Relaxed structures from a DFT study of the reaction CH3C(C)CHC(C)CH3* → CH3C(C)CH* + CH3CC* on Ru(0001) precovered with 3.9 N per nm²

They can include metastable forms and reference structures, such as a clean host or a free molecule. Learned potentials proposed many of the starting structures, and made any amorphous part.

A slab (N4Ru64), relaxed in rev-vdW-DF2 with the first 32 atoms held:
68
Lattice="10.8425 0 0 -5.4212 9.3898 0 0 0 25" pbc="T T F"
Ru 0 1.565 6
Ru 2.711 1.565 6
Ru 5.421 1.565 6
Ru 8.132 1.565 6
Ru -1.355 3.912 6
Ru 1.355 3.912 6
Ru 4.066 3.912 6
Ru 6.777 3.912 6
Ru -2.711 6.26 6
Ru 0 6.26 6
Ru 2.711 6.26 6
Ru 5.421 6.26 6
Ru -4.066 8.607 6
Ru -1.355 8.607 6
Ru 1.355 8.607 6
Ru 4.066 8.607 6
Ru 1.355 0.783 8.138
Ru 4.066 0.783 8.138
Ru 6.777 0.783 8.138
Ru 9.487 0.783 8.138
Ru 0 3.13 8.138
Ru 2.711 3.13 8.138
Ru 5.421 3.13 8.138
Ru 8.132 3.13 8.138
Ru -1.355 5.477 8.138
Ru 1.355 5.477 8.138
Ru 4.066 5.477 8.138
Ru 6.777 5.477 8.138
Ru -2.711 7.825 8.138
Ru 0 7.825 8.138
Ru 2.711 7.825 8.138
Ru 5.421 7.825 8.138
Ru 0 1.567 10.28
Ru 2.732 1.553 10.258
Ru 5.406 1.556 10.261
Ru 8.133 1.565 10.283
Ru -1.352 3.91 10.261
Ru 1.353 3.911 10.28
Ru 4.071 3.913 10.281
Ru 6.78 3.909 10.285
Ru -2.706 6.259 10.284
Ru 0 6.258 10.284
Ru 2.725 6.263 10.266
Ru 5.411 6.266 10.265
Ru -4.063 8.604 10.282
Ru -1.355 8.625 10.26
Ru 1.357 8.607 10.281
Ru 4.07 8.593 10.266
Ru 9.492 0.713 12.323
Ru 1.417 5.508 12.322
Ru 4.067 5.473 12.344
Ru 6.719 5.511 12.318
Ru 2.711 7.824 12.342
Ru 5.426 7.826 12.343
Ru 1.262 0.766 12.394
Ru 6.876 0.764 12.397
Ru 0.036 3.11 12.384
Ru 8.096 3.113 12.384
Ru 2.678 3.219 12.394
Ru 5.457 3.218 12.398
Ru -1.359 5.517 12.384
Ru 0.066 7.749 12.396
Ru -2.769 7.75 12.398
Ru 4.068 0.781 12.54
N -1.353 3.911 13.416
N 2.541 1.663 13.473
N 5.609 1.663 13.477
N -1.346 8.396 13.477
